Relaxed structures from a DFT study of Bi on S's site in free-standing monolayer 1T-HfS2

They can include metastable forms and reference structures, such as a clean host or a free molecule. Learned potentials proposed many of the starting structures, and made any amorphous part.

A slab (BiHf36S71, net moment 3 μB), relaxed in HSE06:
108
Lattice="21.8967 0 0 -10.9484 18.9631 0 0 0 19" pbc="T T F"
S 1.83 1.056 7.659
S 5.495 1.069 7.736
S 16.402 1.068 7.736
S 20.067 1.056 7.659
S 0 4.221 7.67
S 3.716 4.255 7.681
S 18.181 4.254 7.678
S -1.843 7.384 7.746
S 1.844 7.385 7.748
S -7.297 16.837 7.725
S 7.296 16.836 7.728
S 10.948 16.782 7.659
S 9.131 1.065 7.78
S 12.766 1.064 7.779
S 7.312 4.225 7.787
S 10.948 4.221 7.793
S 14.584 4.224 7.785
S 5.489 7.379 7.789
S 9.126 7.373 7.806
S 12.769 7.373 7.803
S 16.408 7.379 7.784
S -3.658 10.534 7.778
S 0.001 10.538 7.765
S 3.659 10.534 7.783
S 7.303 10.527 7.786
S 10.947 10.526 7.795
S 14.593 10.527 7.781
S -5.475 13.685 7.768
S -1.824 13.694 7.777
S 1.826 13.693 7.779
S 5.475 13.684 7.773
S 9.123 13.677 7.768
S 12.772 13.678 7.765
S -3.642 16.856 7.753
S 0.001 16.86 7.777
S 3.643 16.855 7.755
Hf 1.906 3.208 8.978
Hf 19.99 3.208 8.976
Hf 10.948 18.869 8.963
Hf 0 6.336 9.139
Hf -7.285 18.955 9.122
Hf 7.285 18.955 9.122
Hf 10.948 -0.001 9.214
Hf 5.501 3.159 9.202
Hf 9.13 3.162 9.228
Hf 12.766 3.162 9.227
Hf 16.395 3.159 9.199
Hf -3.662 6.345 9.203
Hf 3.662 6.345 9.207
Hf 7.305 6.325 9.238
Hf 10.948 6.324 9.245
Hf 14.591 6.325 9.234
Hf -1.825 9.487 9.196
Hf 1.825 9.487 9.199
Hf 5.479 9.486 9.227
Hf 9.127 9.48 9.238
Hf 12.77 9.48 9.235
Hf 16.417 9.486 9.221
Hf -3.649 12.643 9.209
Hf 0 12.643 9.211
Hf 3.649 12.643 9.213
Hf 7.297 12.636 9.214
Hf 10.948 12.635 9.216
Hf 14.599 12.635 9.209
Hf -9.109 15.78 9.179
Hf -5.469 15.8 9.179
Hf -1.824 15.802 9.206
Hf 1.824 15.802 9.208
Hf 5.469 15.8 9.183
Hf 9.109 15.78 9.181
Hf -3.644 18.96 9.188
Hf 3.644 18.96 9.189
S 3.581 2.111 10.547
S 18.315 2.112 10.546
S -9.166 17.96 10.534
S 9.166 17.961 10.535
S 7.281 2.098 10.65
S 14.616 2.099 10.649
S -1.8 5.203 10.553
S 1.799 5.202 10.554
S 5.457 5.255 10.642
S 16.44 5.256 10.639
S -0.001 8.397 10.614
S -5.473 11.594 10.648
S -1.825 11.582 10.64
S 1.823 11.582 10.643
S -7.305 14.768 10.632
S -3.66 14.757 10.632
S -0.001 14.751 10.648
S 3.659 14.758 10.636
S 7.306 14.769 10.636
S 10.949 14.771 10.618
S -5.504 17.923 10.598
S -1.835 17.911 10.638
S 1.835 17.912 10.639
S 5.504 17.924 10.6
S 10.949 2.1 10.659
S 9.12 5.261 10.672
S 12.779 5.262 10.67
S -3.638 8.417 10.651
S 3.637 8.417 10.655
S 7.294 8.429 10.669
S 10.949 8.431 10.681
S 14.604 8.429 10.664
S 5.473 11.595 10.654
S 9.123 11.6 10.657
S 12.775 11.6 10.654
Bi 0 2.098 11.341

A slab (BiHf36S71, charge -1), relaxed in r2SCAN+rVV10:
108
Lattice="21.7999 0 0 -10.8999 18.8793 0 0 0 19" pbc="T T F"
S 5.432 1.041 7.713
S 9.079 1.043 7.671
S 12.723 1.044 7.673
S 16.367 1.042 7.714
S 7.259 4.187 7.68
S 10.901 4.191 7.663
S 14.542 4.187 7.681
S -1.802 7.33 7.714
S 1.802 7.33 7.714
S 5.438 7.339 7.681
S 9.08 7.34 7.656
S 12.721 7.34 7.656
S 16.362 7.339 7.681
S -3.626 10.486 7.673
S 0 10.483 7.682
S 3.627 10.487 7.673
S 7.262 10.491 7.665
S 10.9 10.494 7.657
S 14.538 10.491 7.664
S -5.447 13.641 7.673
S -1.816 13.635 7.669
S 1.817 13.635 7.67
S 5.448 13.642 7.674
S 9.08 13.646 7.682
S 12.721 13.645 7.681
S -7.269 16.801 7.714
S -3.637 16.784 7.681
S 0.001 16.781 7.669
S 3.638 16.784 7.683
S 7.27 16.8 7.714
S 1.794 1.061 7.825
S 20.006 1.061 7.825
S 0.001 4.17 7.826
S 3.609 4.181 7.757
S 18.191 4.182 7.758
S 10.9 16.81 7.757
Hf 7.264 0.004 9.125
Hf 10.901 0.003 9.108
Hf 14.537 0.004 9.126
Hf 5.428 3.143 9.146
Hf 9.075 3.147 9.103
Hf 12.724 3.147 9.105
Hf 16.369 3.145 9.147
Hf -3.62 6.276 9.148
Hf 3.623 6.275 9.148
Hf 7.261 6.289 9.099
Hf 10.9 6.291 9.088
Hf 14.539 6.291 9.1
Hf -5.446 9.433 9.105
Hf -1.819 9.433 9.126
Hf 1.82 9.434 9.125
Hf 5.447 9.433 9.106
Hf 9.081 9.441 9.089
Hf 12.719 9.442 9.089
Hf -7.27 12.594 9.107
Hf -3.635 12.584 9.109
Hf 0.001 12.584 9.109
Hf 3.636 12.585 9.11
Hf 7.272 12.594 9.106
Hf 10.9 12.594 9.101
Hf -5.455 15.733 9.125
Hf -1.818 15.733 9.107
Hf 1.819 15.734 9.108
Hf 5.457 15.733 9.128
Hf -9.092 15.752 9.144
Hf 9.094 15.754 9.146
Hf 3.633 0.001 9.203
Hf 18.168 0.002 9.201
Hf 0.001 6.292 9.203
Hf 0.002 0.016 9.288
Hf -1.807 3.139 9.284
Hf 1.803 3.14 9.283
S 10.9 2.098 10.539
S 9.09 5.249 10.535
S 12.71 5.25 10.536
S 7.275 8.393 10.536
S 10.9 8.391 10.525
S 14.526 8.393 10.536
S -5.45 11.537 10.54
S -1.817 11.548 10.55
S 5.451 11.537 10.541
S 9.085 11.529 10.537
S 12.716 11.529 10.537
S -3.623 14.678 10.549
S 0 14.684 10.544
S -1.806 17.825 10.549
S 1.807 17.825 10.55
S 3.714 2.077 10.645
S 7.294 2.095 10.561
S 14.507 2.095 10.563
S 18.089 2.078 10.645
S -1.838 5.322 10.645
S 1.838 5.322 10.645
S 5.473 5.257 10.571
S 16.327 5.257 10.572
S -3.644 8.415 10.563
S 0.001 8.433 10.587
S 3.645 8.415 10.563
S 1.817 11.548 10.55
S -7.251 14.663 10.562
S 3.624 14.678 10.551
S 7.252 14.662 10.563
S 10.901 14.659 10.571
S -9.025 17.772 10.645
S -5.413 17.809 10.586
S 5.414 17.81 10.587
S 9.026 17.773 10.645
Bi 0.001 2.098 11.344

A slab (BiHf36S71, charge -1, net moment 2 μB), relaxed in r2SCAN+rVV10:
108
Lattice="21.7999 0 0 -10.8999 18.8793 0 0 0 19" pbc="T T F"
S 19.975 1.046 7.723
S 1.797 1.06 7.736
S 5.447 1.056 7.724
S 9.079 1.054 7.732
S 12.709 1.056 7.732
S 16.341 1.054 7.726
S -0.002 4.194 7.729
S 3.672 4.218 7.691
S 7.28 4.198 7.729
S 10.908 4.199 7.74
S 18.165 4.196 7.735
S -1.827 7.339 7.74
S 9.1 7.341 7.734
S 1.815 7.351 7.701
S 5.47 7.353 7.709
S -3.644 10.487 7.747
S -0.012 10.49 7.714
S 3.635 10.491 7.704
S 7.28 10.483 7.713
S 10.914 10.484 7.742
S -5.459 13.634 7.747
S -1.831 13.636 7.731
S 1.807 13.636 7.713
S 5.447 13.629 7.704
S 9.087 13.616 7.717
S 12.721 13.634 7.749
S 10.898 16.75 7.704
S -7.28 16.78 7.737
S -3.645 16.784 7.727
S -0.012 16.787 7.724
S 3.622 16.784 7.706
S 7.256 16.775 7.7
S 14.54 4.198 7.755
S 12.73 7.339 7.757
S 16.358 7.335 7.766
S 14.538 10.486 7.754
Hf 19.974 3.141 9.132
Hf 1.853 3.191 9.102
Hf 3.639 6.301 9.143
Hf 1.822 9.444 9.142
Hf 5.452 9.44 9.147
Hf 3.632 12.586 9.146
Hf 7.267 12.589 9.148
Hf 5.445 15.725 9.14
Hf 9.075 15.734 9.148
Hf 10.874 18.843 9.112
Hf 3.631 0.008 9.156
Hf 7.261 0.006 9.168
Hf 10.896 0.002 9.169
Hf 9.08 3.149 9.175
Hf 12.72 3.144 9.183
Hf 16.357 3.135 9.189
Hf 5.449 3.157 9.167
Hf -3.621 6.285 9.204
Hf 0.017 6.307 9.162
Hf 7.272 6.298 9.158
Hf 10.905 6.292 9.186
Hf 14.541 6.288 9.199
Hf -5.446 9.435 9.198
Hf -1.816 9.438 9.171
Hf 9.085 9.44 9.169
Hf 12.72 9.438 9.195
Hf -7.27 12.589 9.195
Hf -3.637 12.588 9.183
Hf -0.004 12.587 9.157
Hf 10.895 12.585 9.173
Hf -5.46 15.737 9.176
Hf -1.825 15.735 9.166
Hf 1.811 15.733 9.151
Hf 12.705 15.733 9.186
Hf 3.629 18.877 9.158
Hf 7.253 18.859 9.16
S 3.631 2.103 10.592
S 7.263 2.1 10.615
S 10.898 2.092 10.612
S 14.534 2.082 10.622
S 18.18 2.074 10.601
S -1.782 5.22 10.609
S 9.078 5.246 10.612
S 12.718 5.237 10.628
S 16.361 5.231 10.634
S 1.835 5.286 10.58
S 5.451 5.257 10.594
S -3.618 8.39 10.636
S 0.013 8.398 10.597
S 3.637 8.404 10.589
S 7.263 8.394 10.598
S 10.896 8.391 10.627
S 14.538 8.388 10.636
S -5.445 11.541 10.628
S -1.811 11.54 10.608
S 1.818 11.539 10.586
S 5.445 11.54 10.583
S 9.075 11.54 10.603
S 12.71 11.541 10.626
S -7.271 14.694 10.631
S -3.636 14.69 10.612
S -0.002 14.684 10.6
S 3.629 14.681 10.583
S 7.252 14.676 10.59
S 10.885 14.685 10.607
S -5.46 17.841 10.605
S -1.822 17.832 10.604
S 1.813 17.824 10.598
S 5.439 17.814 10.591
S 9.048 17.801 10.582
S -9.099 17.858 10.602
Bi 0.077 2.075 11.309

A slab (BiHf36S71, charge -1), relaxed in HSE06:
108
Lattice="21.8967 0 0 -10.9484 18.9631 0 0 0 19" pbc="T T F"
S 9.117 1.049 7.649
S 10.948 4.21 7.644
S 9.117 7.375 7.645
S 12.775 7.373 7.638
S -3.641 10.531 7.647
S 10.945 10.542 7.646
S 14.599 10.538 7.643
S -5.475 13.704 7.648
S -1.823 13.695 7.64
S 1.83 13.694 7.649
S 0.003 16.856 7.642
S 5.449 1.047 7.703
S 12.782 1.047 7.652
S 16.448 1.043 7.707
S 7.288 4.208 7.667
S 14.608 4.204 7.662
S -1.805 7.357 7.7
S 1.808 7.358 7.707
S 5.462 7.373 7.673
S 16.435 7.369 7.66
S 0.003 10.527 7.661
S 3.645 10.532 7.662
S 7.294 10.539 7.659
S 5.475 13.703 7.666
S 9.119 13.709 7.678
S 12.771 13.709 7.67
S -7.308 16.88 7.704
S -3.657 16.86 7.657
S 3.66 16.858 7.668
S 7.305 16.878 7.715
S 1.796 1.069 7.837
S 20.099 1.067 7.839
S 0 4.181 7.836
S 3.616 4.196 7.758
S 18.281 4.193 7.753
S 10.946 16.892 7.763
Hf 7.295 0.004 9.101
Hf 10.949 0.003 9.079
Hf 14.603 0.004 9.108
Hf 5.452 3.159 9.131
Hf 9.115 3.16 9.081
Hf 12.781 3.16 9.08
Hf 16.444 3.159 9.129
Hf -3.638 6.303 9.126
Hf 3.638 6.303 9.135
Hf 7.294 6.318 9.086
Hf 10.948 6.318 9.069
Hf 14.603 6.318 9.076
Hf -5.47 9.475 9.077
Hf -1.827 9.475 9.101
Hf 1.827 9.475 9.11
Hf 5.47 9.475 9.095
Hf 9.121 9.483 9.078
Hf 12.775 9.483 9.069
Hf -7.303 12.649 9.081
Hf -3.652 12.64 9.075
Hf 0 12.64 9.078
Hf 3.652 12.641 9.093
Hf 7.303 12.649 9.099
Hf 10.948 12.648 9.09
Hf -9.134 15.822 9.135
Hf -5.481 15.804 9.101
Hf -1.827 15.803 9.073
Hf 1.827 15.804 9.081
Hf 5.481 15.804 9.117
Hf 9.134 15.823 9.143
Hf 3.645 0.002 9.195
Hf 18.252 0.003 9.202
Hf 0 6.316 9.194
Hf 0 0.021 9.308
Hf -1.808 3.151 9.305
Hf 1.807 3.15 9.306
S 7.33 2.102 10.536
S 10.949 2.105 10.51
S 14.567 2.105 10.538
S 9.132 5.27 10.513
S 12.768 5.272 10.509
S 16.398 5.283 10.546
S 7.307 8.429 10.521
S 10.952 8.426 10.504
S 14.593 8.431 10.508
S -3.662 8.456 10.533
S 3.659 8.454 10.546
S -5.471 11.589 10.507
S -1.827 11.602 10.515
S 1.82 11.602 10.525
S 5.471 11.589 10.526
S 9.126 11.579 10.523
S 12.777 11.579 10.514
S -7.278 14.724 10.538
S -3.637 14.742 10.514
S -0.003 14.749 10.509
S 3.634 14.744 10.529
S -1.813 17.902 10.515
S 1.811 17.903 10.521
S 3.74 2.086 10.638
S 18.157 2.09 10.639
S 5.499 5.28 10.554
S -1.854 5.357 10.635
S 1.85 5.355 10.639
S -0.003 8.475 10.566
S 7.281 14.726 10.552
S 10.951 14.72 10.56
S -9.059 17.842 10.64
S 9.062 17.844 10.646
S -5.431 17.885 10.563
S 5.431 17.889 10.574
Bi -0.001 2.108 11.362

A slab (BiHf36S71, charge -2, net moment 1 μB), relaxed in r2SCAN+rVV10:
108
Lattice="21.7999 0 0 -10.8999 18.8793 0 0 0 19" pbc="T T F"
S 5.431 1.041 7.705
S 9.08 1.043 7.662
S 12.724 1.044 7.665
S 16.371 1.042 7.71
S 3.61 4.18 7.745
S 7.26 4.187 7.673
S 10.902 4.19 7.65
S 14.544 4.186 7.677
S 18.192 4.18 7.748
S -1.801 7.328 7.708
S 1.802 7.328 7.707
S 5.44 7.338 7.674
S 9.081 7.339 7.65
S 12.723 7.338 7.651
S 16.363 7.337 7.677
S -3.626 10.485 7.665
S 0.001 10.482 7.665
S 3.628 10.487 7.665
S 7.264 10.49 7.651
S 10.902 10.493 7.651
S 14.539 10.49 7.651
S -5.447 13.64 7.664
S -1.816 13.633 7.658
S 1.819 13.634 7.659
S 5.45 13.642 7.666
S 9.082 13.645 7.676
S 12.721 13.645 7.676
S -7.27 16.801 7.707
S -3.637 16.783 7.663
S 0.002 16.781 7.658
S 3.64 16.784 7.667
S 7.272 16.801 7.71
S 10.901 16.808 7.747
S 1.794 1.062 7.824
S 20.007 1.062 7.825
S 0.001 4.167 7.824
Hf 7.266 0.004 9.116
Hf 10.902 0.002 9.099
Hf 14.538 0.003 9.121
Hf 5.429 3.143 9.142
Hf 9.076 3.146 9.098
Hf 12.724 3.146 9.102
Hf 16.371 3.146 9.146
Hf -3.621 6.275 9.145
Hf 3.623 6.276 9.143
Hf 7.262 6.289 9.094
Hf 10.901 6.29 9.085
Hf 14.539 6.29 9.096
Hf -5.446 9.433 9.101
Hf -1.818 9.433 9.119
Hf 1.821 9.433 9.117
Hf 5.448 9.433 9.099
Hf 9.082 9.44 9.085
Hf 12.72 9.441 9.086
Hf -7.27 12.593 9.101
Hf -3.634 12.584 9.1
Hf 0.002 12.583 9.098
Hf 3.637 12.584 9.102
Hf 7.272 12.593 9.101
Hf 10.9 12.593 9.097
Hf -5.454 15.732 9.117
Hf -1.816 15.732 9.096
Hf 1.82 15.732 9.098
Hf 5.458 15.733 9.121
Hf -9.092 15.751 9.144
Hf 9.093 15.753 9.145
Hf 3.636 -0.001 9.196
Hf 18.169 0.002 9.2
Hf 0.001 6.291 9.198
Hf 0.003 0.013 9.286
Hf -1.805 3.139 9.285
Hf 1.807 3.14 9.283
S 10.9 2.095 10.534
S 9.09 5.248 10.531
S 12.712 5.249 10.533
S 7.276 8.392 10.532
S 10.901 8.389 10.529
S 14.527 8.392 10.533
S -5.447 11.537 10.535
S -1.816 11.549 10.542
S 1.818 11.548 10.542
S 5.45 11.536 10.536
S 9.087 11.528 10.533
S 12.717 11.529 10.533
S -3.622 14.677 10.541
S 0.001 14.683 10.542
S 3.624 14.676 10.543
S -1.805 17.824 10.54
S 1.806 17.824 10.543
S 3.716 2.075 10.642
S 7.296 2.092 10.562
S 14.506 2.093 10.567
S 18.089 2.076 10.645
S -1.836 5.323 10.643
S 1.839 5.323 10.642
S 5.475 5.256 10.567
S 16.329 5.257 10.571
S -3.643 8.417 10.566
S 0.002 8.433 10.581
S 3.646 8.416 10.564
S -7.247 14.661 10.565
S 7.25 14.66 10.567
S 10.902 14.656 10.57
S -9.022 17.771 10.642
S -5.412 17.809 10.58
S 5.414 17.808 10.584
S 9.026 17.771 10.644
Bi 0.004 2.096 11.35

A slab (BiHf36S71, charge +2, net moment 1 μB), relaxed in HSE06:
108
Lattice="21.8967 0 0 -10.9484 18.9631 0 0 0 19" pbc="T T F"
S 1.81 1 7.582
S -0.073 4.225 7.597
S 3.805 4.273 7.634
S 20.083 1.066 7.738
S 18.104 4.275 7.745
S 1.846 7.408 7.723
S 10.933 16.732 7.72
S -7.307 16.77 7.728
S 5.48 1.107 7.814
S -1.896 7.394 7.779
S -3.691 10.528 7.85
S -0.013 10.556 7.796
S 3.679 10.555 7.832
S -5.493 13.664 7.839
S -1.835 13.705 7.835
S 1.832 13.718 7.849
S 7.304 16.846 7.846
S -3.647 16.869 7.827
S 9.128 1.095 7.915
S 12.765 1.086 7.933
S 16.399 1.086 7.881
S 7.333 4.236 7.914
S 5.538 7.395 7.854
S 16.375 7.367 7.914
S 7.327 10.532 7.909
S 10.944 10.503 7.944
S 14.571 10.498 7.914
S 12.758 13.62 7.851
S 5.492 13.702 7.877
S 9.125 13.671 7.89
S 0.003 16.883 7.873
S 3.651 16.876 7.878
S 10.936 4.224 7.985
S 14.57 4.225 7.958
S 9.136 7.364 7.969
S 12.756 7.358 7.985
Hf 1.899 3.242 8.72
Hf 19.903 3.266 8.948
Hf 10.96 18.822 8.961
Hf -7.299 18.878 9.039
Hf -0.004 6.362 9.099
Hf 5.537 3.217 9.239
Hf 3.656 6.375 9.182
Hf -1.824 9.503 9.227
Hf 1.82 9.509 9.201
Hf 12.78 15.725 9.216
Hf -5.46 15.773 9.236
Hf 7.295 18.959 9.229
Hf -3.678 6.385 9.304
Hf 5.471 9.502 9.298
Hf 16.407 9.495 9.336
Hf -3.647 12.638 9.269
Hf 7.289 12.634 9.331
Hf 10.94 12.615 9.35
Hf 14.599 12.619 9.313
Hf -0.002 12.656 9.257
Hf 3.644 12.656 9.284
Hf -1.825 15.803 9.271
Hf 1.819 15.806 9.303
Hf 5.466 15.806 9.297
Hf 9.1 15.762 9.297
Hf -3.655 18.952 9.273
Hf -0.008 18.957 9.334
Hf 3.641 18.955 9.324
Hf 9.136 3.156 9.414
Hf 12.753 3.163 9.404
Hf 16.361 3.157 9.363
Hf 10.943 6.326 9.44
Hf 14.581 6.329 9.416
Hf 7.307 6.358 9.387
Hf 9.123 9.485 9.391
Hf 12.765 9.473 9.402
S 1.79 5.153 10.436
S 3.344 2.078 10.531
S -9.136 17.936 10.531
S 18.399 2.152 10.617
S -1.752 5.172 10.551
S 0.009 8.375 10.609
S -5.567 17.93 10.615
S 9.23 17.995 10.602
S 7.201 2.099 10.739
S 5.381 5.249 10.695
S -3.607 8.428 10.728
S 3.605 8.399 10.662
S -5.459 11.602 10.744
S -1.819 11.577 10.687
S 1.811 11.567 10.68
S 5.451 11.592 10.742
S -0.015 14.744 10.711
S -7.307 14.773 10.687
S -3.669 14.758 10.694
S 3.651 14.754 10.728
S 7.308 14.777 10.745
S 10.967 14.783 10.712
S -1.869 17.903 10.728
S 5.529 17.934 10.718
S 10.932 2.082 10.823
S 14.623 2.09 10.803
S 9.083 5.264 10.838
S 16.473 5.264 10.775
S 7.253 8.441 10.795
S 10.936 8.442 10.845
S 14.619 8.442 10.818
S 9.111 11.607 10.793
S 12.781 11.611 10.786
S 1.826 17.903 10.756
S 12.776 5.258 10.853
Bi 0.818 1.996 11.418

A slab (BiHf36S71, charge +2, net moment 1 μB), relaxed in HSE06:
108
Lattice="21.8967 0 0 -10.9484 18.9631 0 0 0 19" pbc="T T F"
S 1.83 0.999 7.583
S -0.06 4.223 7.604
S 20.094 1.068 7.731
S 3.819 4.271 7.651
S 18.108 4.28 7.744
S 1.858 7.408 7.737
S 10.949 16.724 7.717
S -7.29 16.763 7.742
S 5.499 1.102 7.832
S -1.887 7.397 7.791
S -0.004 10.557 7.819
S 3.688 10.551 7.85
S 7.313 16.84 7.841
S 9.136 1.092 7.943
S 12.768 1.084 7.949
S 16.403 1.084 7.878
S 7.345 4.233 7.939
S 5.55 7.392 7.875
S 16.381 7.37 7.93
S -3.683 10.529 7.875
S 7.338 10.526 7.926
S 14.58 10.496 7.938
S 12.772 13.612 7.867
S -5.48 13.661 7.867
S -1.827 13.704 7.866
S 1.838 13.714 7.87
S 5.5 13.695 7.885
S 9.136 13.664 7.897
S -3.635 16.866 7.858
S 0.008 16.88 7.899
S 3.655 16.871 7.886
S 10.941 4.223 8.009
S 14.572 4.226 7.968
S 9.145 7.36 7.995
S 12.761 7.357 8.007
S 10.954 10.498 7.964
Hf 1.907 3.239 8.732
Hf 19.905 3.269 8.942
Hf 10.971 18.82 8.948
Hf -7.287 18.873 9.046
Hf 0.006 6.36 9.107
Hf 3.666 6.372 9.199
Hf -1.814 9.5 9.246
Hf 1.83 9.506 9.22
Hf 12.79 15.721 9.223
Hf 7.306 18.957 9.218
Hf 5.542 3.212 9.256
Hf -3.671 6.385 9.313
Hf 5.48 9.499 9.317
Hf -3.637 12.635 9.301
Hf 7.298 12.632 9.341
Hf 14.609 12.617 9.337
Hf 0.007 12.653 9.284
Hf 3.654 12.653 9.299
Hf -5.449 15.77 9.263
Hf -1.815 15.8 9.304
Hf 1.829 15.803 9.321
Hf 5.475 15.805 9.298
Hf 9.11 15.76 9.294
Hf -3.645 18.949 9.304
Hf 3.65 18.951 9.329
Hf 9.143 3.153 9.442
Hf 12.76 3.16 9.421
Hf 16.367 3.154 9.362
Hf 14.59 6.326 9.432
Hf 7.315 6.353 9.413
Hf -5.481 9.494 9.36
Hf 9.132 9.482 9.413
Hf 12.774 9.471 9.425
Hf 10.949 12.612 9.363
Hf 0.002 18.955 9.36
Hf 10.952 6.323 9.465
S 1.796 5.149 10.446
S 3.354 2.072 10.543
S -9.132 17.938 10.533
S 18.408 2.148 10.61
S -1.746 5.164 10.553
S 0.019 8.367 10.624
S -5.564 17.929 10.636
S 9.241 17.998 10.592
S 5.387 5.245 10.716
S -3.597 8.421 10.746
S 3.614 8.396 10.68
S -1.807 11.57 10.713
S 1.824 11.563 10.701
S 0 14.742 10.737
S -7.304 14.774 10.706
S -3.661 14.756 10.725
S 3.668 14.754 10.74
S 7.32 14.779 10.747
S 10.973 14.787 10.717
S 5.545 17.934 10.715
S 7.207 2.098 10.764
S 10.946 2.08 10.847
S 14.638 2.086 10.81
S 16.485 5.256 10.782
S 7.261 8.441 10.817
S 14.628 8.437 10.839
S -5.452 11.598 10.771
S 5.462 11.593 10.756
S 9.119 11.61 10.808
S 12.787 11.611 10.807
S -1.857 17.902 10.758
S 1.844 17.901 10.772
S 9.093 5.262 10.865
S 12.789 5.254 10.873
S 10.945 8.441 10.869
Bi 0.824 1.978 11.417

A slab (BiHf36S71, charge +1, net moment 2 μB), relaxed in HSE06:
108
Lattice="21.8967 0 0 -10.9484 18.9631 0 0 0 19" pbc="T T F"
S 1.821 1.056 7.655
S 5.489 1.072 7.735
S 16.404 1.071 7.738
S 20.07 1.055 7.657
S -0.002 4.215 7.657
S 3.72 4.259 7.692
S 18.173 4.257 7.692
S -1.849 7.383 7.739
S 1.846 7.383 7.741
S -7.307 16.834 7.735
S 7.302 16.833 7.74
S 10.945 16.773 7.692
S -3.65 16.856 7.749
S 9.128 1.07 7.771
S 12.766 1.069 7.772
S 7.31 4.229 7.79
S 10.947 4.229 7.803
S 14.583 4.227 7.789
S 5.489 7.383 7.794
S 9.126 7.38 7.821
S 12.766 7.379 7.818
S 16.404 7.381 7.79
S -3.666 10.533 7.774
S -0.001 10.538 7.755
S 3.664 10.534 7.779
S 7.307 10.531 7.809
S 10.945 10.531 7.821
S 14.585 10.53 7.803
S -5.486 13.684 7.772
S -1.83 13.693 7.762
S 1.828 13.694 7.765
S 5.482 13.684 7.779
S 9.124 13.679 7.794
S 12.766 13.679 7.79
S -0.001 16.862 7.761
S 3.647 16.856 7.754
Hf 1.902 3.208 8.963
Hf 19.992 3.207 8.963
Hf 10.946 18.873 8.963
Hf -0.002 6.343 9.128
Hf -7.283 18.954 9.123
Hf 7.279 18.955 9.127
Hf 10.947 -0.001 9.2
Hf 5.502 3.159 9.203
Hf 9.129 3.164 9.226
Hf 12.764 3.164 9.226
Hf 16.391 3.159 9.204
Hf -3.664 6.349 9.205
Hf 7.305 6.327 9.246
Hf 14.588 6.327 9.242
Hf 3.661 6.35 9.208
Hf -1.826 9.493 9.182
Hf 1.822 9.493 9.185
Hf 5.478 9.489 9.234
Hf 16.416 9.488 9.227
Hf -3.65 12.644 9.201
Hf -0.002 12.647 9.192
Hf 3.646 12.645 9.207
Hf 7.294 12.636 9.234
Hf 10.946 12.635 9.246
Hf 14.598 12.636 9.227
Hf -9.108 15.779 9.203
Hf -5.467 15.799 9.177
Hf -1.823 15.802 9.188
Hf 1.82 15.802 9.191
Hf 5.463 15.8 9.184
Hf 9.104 15.78 9.207
Hf -3.643 18.959 9.177
Hf 3.639 18.959 9.181
Hf 10.947 6.325 9.257
Hf 9.124 9.481 9.261
Hf 12.769 9.482 9.257
S 3.575 2.114 10.54
S 18.318 2.115 10.542
S -1.797 5.202 10.543
S 1.792 5.201 10.544
S -9.167 17.971 10.54
S 9.164 17.972 10.543
S 7.281 2.095 10.637
S 14.612 2.096 10.639
S 5.45 5.254 10.643
S 16.443 5.256 10.641
S -3.633 8.422 10.64
S -0.003 8.4 10.6
S 3.628 8.421 10.644
S -1.822 11.583 10.626
S 1.816 11.583 10.629
S -7.297 14.771 10.638
S -3.655 14.759 10.623
S -0.003 14.751 10.625
S 3.65 14.76 10.629
S 7.294 14.772 10.644
S 10.948 14.777 10.643
S -5.502 17.926 10.593
S -1.836 17.91 10.622
S 1.831 17.911 10.625
S 5.497 17.927 10.599
S 10.946 2.097 10.652
S 9.116 5.258 10.676
S 12.777 5.259 10.675
S 7.286 8.428 10.68
S 10.948 8.429 10.692
S 14.607 8.429 10.675
S -5.467 11.596 10.653
S 5.462 11.596 10.66
S 9.117 11.6 10.68
S 12.778 11.6 10.677
Bi -0.002 2.108 11.345
